Relaxed structures: Pmmn Cu3Ge(100) on Fm-3m Au(111)

2 cells of Cu3Ge(100) on 6 of Au(111), with [010] along [1-21]; the film is strained by −3.5% and −3.5% in the plane and +3.8% along its normal. The learned potential PET-MAD placed the film on the substrate, for up to three pairs of terminations. DFT then relaxed up to 6 Å on each side of the interface, with the rest of the substrate held and the rest of the film rigid, and the same atoms of each slab alone.

The interface (30 Au, 36 Cu and 12 Ge atoms), relaxed in r2SCAN+rVV10:
78
Lattice="0 5.0357 0 -8.722 0 0 0 0 35.84" pbc="T T F"
Au -8.721 1.676 6.541
Au -5.813 1.676 6.541
Au -2.906 1.676 6.541
Au -7.267 4.194 6.541
Au -4.359 4.194 6.541
Au -1.452 4.194 6.541
Au -7.268 2.514 8.969
Au -4.361 2.514 8.969
Au -1.453 2.514 8.969
Au -5.814 5.032 8.969
Au -2.907 5.032 8.969
Au 0 5.032 8.969
Au -7.268 0.839 11.34
Au -4.361 0.839 11.34
Au -1.454 0.839 11.34
Au -5.815 3.357 11.34
Au -2.907 3.357 11.34
Au 0 3.357 11.34
Au -8.713 1.666 13.696
Au -5.817 1.699 13.711
Au -2.927 1.668 13.703
Au -7.281 4.184 13.7
Au -4.354 4.183 13.7
Au -1.453 4.208 13.691
Au -1.455 2.502 15.996
Au -5.82 5.017 15.999
Au -7.293 2.502 16.139
Au -4.356 2.5 16.148
Au -8.715 5.024 16.111
Au -2.923 5.02 16.104
Cu -8.009 1.242 18.418
Cu -3.634 1.241 18.417
Cu -5.836 2.498 18.406
Cu -8.007 3.762 18.415
Cu -3.637 3.762 18.416
Ge -1.477 5.018 18.46
Cu -1.475 2.502 18.552
Ge -5.833 5.017 18.57
Cu -6.554 1.248 20.647
Ge -8.705 2.5 20.602
Ge -4.346 2.499 20.555
Cu -6.553 3.751 20.646
Cu -8.711 5.017 20.602
Cu -4.346 5.018 20.627
Cu -2.19 1.237 20.661
Cu -2.192 3.762 20.662
Cu -8.009 1.237 22.787
Cu -3.65 1.24 22.79
Cu -5.844 2.5 22.791
Cu -1.482 2.5 22.808
Cu -8.008 3.761 22.786
Cu -3.65 3.759 22.79
Ge -5.843 5.018 22.812
Ge -1.482 5.018 22.8
Ge -8.71 2.499 24.944
Ge -4.349 2.499 24.944
Cu -6.557 1.239 24.97
Cu -2.196 1.239 24.97
Cu -6.557 3.759 24.968
Cu -2.196 3.759 24.968
Cu -4.378 5.017 24.976
Cu -0.017 5.017 24.976
Cu -8.002 1.255 27.098
Cu -3.64 1.255 27.098
Cu -5.798 2.5 27.093
Cu -1.437 2.5 27.093
Cu -8.003 3.747 27.097
Cu -3.642 3.747 27.097
Ge -5.849 5.019 27.124
Ge -1.488 5.019 27.124
Cu -6.535 1.251 29.236
Cu -2.174 1.251 29.236
Cu -6.536 3.752 29.231
Cu -2.175 3.752 29.231
Cu -8.715 5.019 29.263
Cu -4.354 5.019 29.263
Ge -8.698 2.502 29.364
Ge -4.337 2.502 29.364

The strained slab of Pmmn Cu3Ge(100) alone (36 Cu and 12 Ge atoms), relaxed in r2SCAN+rVV10:
48
Lattice="0 5.0357 0 -8.722 0 0 0 0 24" pbc="T T F"
Ge -5.853 5.011 6.484
Ge -1.492 5.011 6.484
Cu -8.017 1.229 6.593
Cu -3.656 1.229 6.594
Cu -5.849 2.493 6.554
Cu -1.488 2.493 6.555
Cu -8.017 3.758 6.594
Cu -3.656 3.758 6.594
Ge -8.717 2.493 8.689
Ge -4.356 2.493 8.689
Cu -4.378 5.011 8.747
Cu -0.017 5.011 8.746
Cu -6.55 1.22 8.753
Cu -2.189 1.22 8.754
Cu -6.55 3.766 8.754
Cu -2.189 3.766 8.754
Cu -8.005 1.236 10.892
Cu -3.643 1.236 10.893
Cu -5.833 2.493 10.894
Cu -1.472 2.493 10.894
Cu -8.005 3.749 10.892
Cu -3.644 3.749 10.892
Ge -5.843 5.011 10.93
Ge -1.482 5.011 10.93
Ge -8.711 2.492 13.046
Ge -4.35 2.492 13.046
Cu -6.558 1.232 13.072
Cu -2.197 1.232 13.072
Cu -6.558 3.752 13.069
Cu -2.197 3.752 13.069
Cu -4.379 5.01 13.078
Cu -0.018 5.01 13.078
Cu -8.002 1.248 15.199
Cu -3.641 1.248 15.199
Cu -5.799 2.493 15.195
Cu -1.438 2.493 15.195
Cu -8.004 3.74 15.198
Cu -3.643 3.74 15.198
Ge -5.85 5.012 15.226
Ge -1.489 5.012 15.226
Cu -6.535 1.244 17.338
Cu -2.175 1.244 17.338
Cu -6.537 3.745 17.333
Cu -2.175 3.745 17.333
Cu -8.716 5.012 17.364
Cu -4.355 5.012 17.364
Ge -8.699 2.495 17.466
Ge -4.338 2.495 17.466
